Relaxed crystal structures

MnF3 (C2/c), relaxed in r2SCAN+U:
{"group": "C2/c", "cell": {"a": 8.642, "b": 5.233, "c": 5.324, "beta": 122.47}, "sites": [["Mn", "4c", 0.25, 0.25, 0], ["F", "4e", 0, 0.6412, 0.25], ["F", "8f", 0.1926, 0.0697, 0.2332]]}

MnF3 (C2/m), relaxed in r2SCAN+U:
{"group": "C2/m", "cell": {"a": 9.011, "b": 5.442, "c": 5.22, "beta": 123.18}, "sites": [["Mn", "2a", 0, 0, 0], ["Mn", "2d", 0, 0.5, 0.5], ["F", "4i", 0.2331, 0, 0.1314], ["F", "8j", 0.0509, 0.2587, 0.3069]]}
